Relaxed surfaces of PbNi2V2O8 (R-3)

Miller indices refer to the conventional cell with roughly a = 5.0 Å, c = 21.8 Å. A slab's termination, or an adsorbate's site, needn't be the most stable one. Unless it was free, the lattice is the bulk crystal's, which may come from another functional.

A (0001) slab with OH added as an adsorbate (1 H, 8 Ni, 33 O, 4 Pb and 8 V atoms, net moment 1 μB), relaxed in r2SCAN with the first 41 atoms held:
54
Lattice="4.9602 0 0 0 8.5914 0 0 0 29.1124" pbc="T T F"
O 2.386 1.229 6.269
O 0.155 6.048 6.288
Pb 0.055 8.428 6.468
V 2.467 1.452 7.911
V 0.031 5.699 7.924
O 4.139 1.367 8.43
O 1.581 0.016 8.474
O 1.682 2.854 8.506
O 4.127 4.303 8.461
O 4.183 7.191 8.485
O 1.619 5.696 8.583
Ni 0 2.864 9.604
Ni 2.48 7.159 9.604
Ni 0 0 9.732
Ni 2.48 4.296 9.732
O 0.826 1.485 10.843
O 3.353 2.838 10.843
O 0.781 4.269 10.843
O 3.306 5.781 10.843
O 0.873 7.134 10.843
O 3.261 8.564 10.843
V 2.48 1.432 11.379
V 0 5.728 11.379
O 2.48 1.432 13.045
O 0 5.728 13.045
Pb 0 2.864 13.306
Pb 2.48 7.159 13.306
O 0 0 13.568
O 2.48 4.296 13.568
V 0 0 15.234
V 2.48 4.296 15.234
O 4.179 1.459 15.769
O 1.607 2.89 15.769
O 4.134 4.243 15.769
O 1.699 5.755 15.769
O 4.087 7.185 15.769
O 1.654 8.538 15.769
Ni 2.48 1.432 16.88
Ni 0 5.728 16.88
Ni 0 2.864 17.009
Ni 2.48 7.159 17.009
O 1.027 1.566 17.971
O 3.256 2.8 18.041
O 0.83 4.338 18.056
O 3.333 5.733 18.074
O 0.751 7.098 18.161
O 3.224 8.528 18.279
V 2.462 4.322 18.608
V 4.526 7.736 19.223
Pb 2.227 1.44 19.968
O 0.176 0.363 20.161
O 2.484 4.217 20.238
H 3.514 5.849 20.434
O 3.903 6.737 20.54

A (0001) slab with OH added as an adsorbate (1 H, 8 Ni, 33 O, 4 Pb and 8 V atoms, net moment 1 μB), relaxed in r2SCAN with the first 41 atoms held:
54
Lattice="4.9602 0 0 0 8.5914 0 0 0 29.1124" pbc="T T F"
O 2.386 1.229 6.269
O 0.155 6.048 6.288
Pb 0.055 8.428 6.468
V 2.467 1.452 7.911
V 0.031 5.699 7.924
O 4.139 1.367 8.43
O 1.581 0.016 8.474
O 1.682 2.854 8.506
O 4.127 4.303 8.461
O 4.183 7.191 8.485
O 1.619 5.696 8.583
Ni 0 2.864 9.604
Ni 2.48 7.159 9.604
Ni 0 0 9.732
Ni 2.48 4.296 9.732
O 0.826 1.485 10.843
O 3.353 2.838 10.843
O 0.781 4.269 10.843
O 3.306 5.781 10.843
O 0.873 7.134 10.843
O 3.261 8.564 10.843
V 2.48 1.432 11.379
V 0 5.728 11.379
O 2.48 1.432 13.045
O 0 5.728 13.045
Pb 0 2.864 13.306
Pb 2.48 7.159 13.306
O 0 0 13.568
O 2.48 4.296 13.568
V 0 0 15.234
V 2.48 4.296 15.234
O 4.179 1.459 15.769
O 1.607 2.89 15.769
O 4.134 4.243 15.769
O 1.699 5.755 15.769
O 4.087 7.185 15.769
O 1.654 8.538 15.769
Ni 2.48 1.432 16.88
Ni 0 5.728 16.88
Ni 0 2.864 17.009
Ni 2.48 7.159 17.009
O 3.321 0.018 18.005
O 0.831 1.41 18.025
O 0.852 4.308 18.046
O 3.319 5.723 18.034
O 3.29 2.844 18.118
O 0.832 7.148 18.068
V 4.955 8.58 18.643
V 2.486 4.321 18.66
O 4.822 0.121 20.27
O 2.542 4.247 20.308
Pb 3.195 1.994 20.858
H 0.241 3.717 21.335
O 0.176 2.754 21.389

A (0001) slab with OH added as an adsorbate (1 H, 8 Ni, 33 O, 4 Pb and 8 V atoms, net moment 1 μB), relaxed in r2SCAN with the first 41 atoms held:
54
Lattice="4.9602 0 0 0 8.5914 0 0 0 29.1124" pbc="T T F"
O 2.386 1.229 6.269
O 0.155 6.048 6.288
Pb 0.055 8.428 6.468
V 2.467 1.452 7.911
V 0.031 5.699 7.924
O 4.139 1.367 8.43
O 1.581 0.016 8.474
O 1.682 2.854 8.506
O 4.127 4.303 8.461
O 4.183 7.191 8.485
O 1.619 5.696 8.583
Ni 0 2.864 9.604
Ni 2.48 7.159 9.604
Ni 0 0 9.732
Ni 2.48 4.296 9.732
O 0.826 1.485 10.843
O 3.353 2.838 10.843
O 0.781 4.269 10.843
O 3.306 5.781 10.843
O 0.873 7.134 10.843
O 3.261 8.564 10.843
V 2.48 1.432 11.379
V 0 5.728 11.379
O 2.48 1.432 13.045
O 0 5.728 13.045
Pb 0 2.864 13.306
Pb 2.48 7.159 13.306
O 0 0 13.568
O 2.48 4.296 13.568
V 0 0 15.234
V 2.48 4.296 15.234
O 4.179 1.459 15.769
O 1.607 2.89 15.769
O 4.134 4.243 15.769
O 1.699 5.755 15.769
O 4.087 7.185 15.769
O 1.654 8.538 15.769
Ni 2.48 1.432 16.88
Ni 0 5.728 16.88
Ni 0 2.864 17.009
Ni 2.48 7.159 17.009
O 3.254 2.843 18.037
O 0.846 4.329 18.019
O 0.783 7.098 17.976
O 3.471 8.556 17.991
O 0.856 1.414 18.093
O 3.319 5.693 18.117
V 2.468 4.265 18.662
V 0.014 0.129 18.853
H 2.129 7.563 19.648
O 1.485 8.151 20.064
O 4.36 0.84 20.306
O 2.407 3.99 20.306
Pb 2.343 1.609 20.853

A (0001) slab (8 Ni, 32 O, 4 Pb and 8 V atoms), relaxed in r2SCAN with the first 41 atoms held:
52
Lattice="4.9602 0 0 0 8.5914 0 0 0 29.1124" pbc="T T F"
O 2.386 1.229 6.269
O 0.155 6.048 6.288
Pb 0.055 8.428 6.468
V 2.467 1.452 7.911
V 0.031 5.699 7.924
O 4.139 1.367 8.43
O 1.581 0.016 8.474
O 1.682 2.854 8.506
O 4.127 4.303 8.461
O 4.183 7.191 8.485
O 1.619 5.696 8.583
Ni 0 2.864 9.604
Ni 2.48 7.159 9.604
Ni 0 0 9.732
Ni 2.48 4.296 9.732
O 0.826 1.485 10.843
O 3.353 2.838 10.843
O 0.781 4.269 10.843
O 3.306 5.781 10.843
O 0.873 7.134 10.843
O 3.261 8.564 10.843
V 2.48 1.432 11.379
V 0 5.728 11.379
O 2.48 1.432 13.045
O 0 5.728 13.045
Pb 0 2.864 13.306
Pb 2.48 7.159 13.306
O 0 0 13.568
O 2.48 4.296 13.568
V 0 0 15.234
V 2.48 4.296 15.234
O 4.179 1.459 15.769
O 1.607 2.89 15.769
O 4.134 4.243 15.769
O 1.699 5.755 15.769
O 4.087 7.185 15.769
O 1.654 8.538 15.769
Ni 2.48 1.432 16.88
Ni 0 5.728 16.88
Ni 0 2.864 17.009
Ni 2.48 7.159 17.009
O 0.861 4.327 18.028
O 0.899 1.415 18.138
O 3.258 2.831 18.128
O 0.798 7.168 18.108
O 3.302 0.064 18.18
O 3.313 5.719 18.152
V 2.449 4.323 18.689
V 0.012 8.572 18.702
Pb 2.424 1.597 20.147
O 0.09 0.204 20.344
O 2.321 3.975 20.324

A (0001) slab (8 Ni, 32 O, 4 Pb and 8 V atoms), relaxed in HSE06+D4 with the first 41 atoms held:
52
Lattice="4.9602 0 0 0 8.5914 0 0 0 29.1124" pbc="T T F"
O 2.386 1.229 6.269
O 0.155 6.048 6.288
Pb 0.055 8.428 6.468
V 2.467 1.452 7.911
V 0.031 5.699 7.924
O 4.139 1.367 8.43
O 1.581 0.016 8.474
O 1.682 2.854 8.506
O 4.127 4.303 8.461
O 4.183 7.191 8.485
O 1.619 5.696 8.583
Ni 0 2.864 9.604
Ni 2.48 7.159 9.604
Ni 0 0 9.732
Ni 2.48 4.296 9.732
O 0.826 1.485 10.843
O 3.353 2.838 10.843
O 0.781 4.269 10.843
O 3.306 5.781 10.843
O 0.873 7.134 10.843
O 3.261 8.564 10.843
V 2.48 1.432 11.379
V 0 5.728 11.379
O 2.48 1.432 13.045
O 0 5.728 13.045
Pb 0 2.864 13.306
Pb 2.48 7.159 13.306
O 0 0 13.568
O 2.48 4.296 13.568
V 0 0 15.234
V 2.48 4.296 15.234
O 4.179 1.459 15.769
O 1.607 2.89 15.769
O 4.134 4.243 15.769
O 1.699 5.755 15.769
O 4.087 7.185 15.769
O 1.654 8.538 15.769
Ni 2.48 1.432 16.88
Ni 0 5.728 16.88
Ni 0 2.864 17.009
Ni 2.48 7.159 17.009
O 0.879 4.328 18.04
O 3.248 2.844 18.144
O 0.791 7.183 18.118
O 3.319 0.071 18.194
O 0.896 1.401 18.159
O 3.306 5.711 18.164
V 2.449 4.334 18.691
V 0.014 8.565 18.705
Pb 2.437 1.605 20.103
O 0.084 0.173 20.329
O 2.329 4.005 20.308

A (0001) slab with OH added as an adsorbate (1 H, 8 Ni, 33 O, 4 Pb and 8 V atoms, net moment 1 μB), relaxed in HSE06+D4 with the first 41 atoms held:
54
Lattice="4.9602 0 0 0 8.5914 0 0 0 29.1124" pbc="T T F"
O 2.386 1.229 6.269
O 0.155 6.048 6.288
Pb 0.055 8.428 6.468
V 2.467 1.452 7.911
V 0.031 5.699 7.924
O 4.139 1.367 8.43
O 1.581 0.016 8.474
O 1.682 2.854 8.506
O 4.127 4.303 8.461
O 4.183 7.191 8.485
O 1.619 5.696 8.583
Ni 0 2.864 9.604
Ni 2.48 7.159 9.604
Ni 0 0 9.732
Ni 2.48 4.296 9.732
O 0.826 1.485 10.843
O 3.353 2.838 10.843
O 0.781 4.269 10.843
O 3.306 5.781 10.843
O 0.873 7.134 10.843
O 3.261 8.564 10.843
V 2.48 1.432 11.379
V 0 5.728 11.379
O 2.48 1.432 13.045
O 0 5.728 13.045
Pb 0 2.864 13.306
Pb 2.48 7.159 13.306
O 0 0 13.568
O 2.48 4.296 13.568
V 0 0 15.234
V 2.48 4.296 15.234
O 4.179 1.459 15.769
O 1.607 2.89 15.769
O 4.134 4.243 15.769
O 1.699 5.755 15.769
O 4.087 7.185 15.769
O 1.654 8.538 15.769
Ni 2.48 1.432 16.88
Ni 0 5.728 16.88
Ni 0 2.864 17.009
Ni 2.48 7.159 17.009
O 1.033 1.593 18.04
O 3.239 2.811 18.084
O 0.853 4.349 18.068
O 3.322 5.717 18.086
O 0.743 7.122 18.173
O 3.252 8.527 18.315
V 2.459 4.33 18.624
V 4.55 7.746 19.233
Pb 2.308 1.449 19.994
O 0.22 0.368 20.138
O 2.474 4.233 20.239
H 3.539 5.873 20.441
O 3.939 6.753 20.544
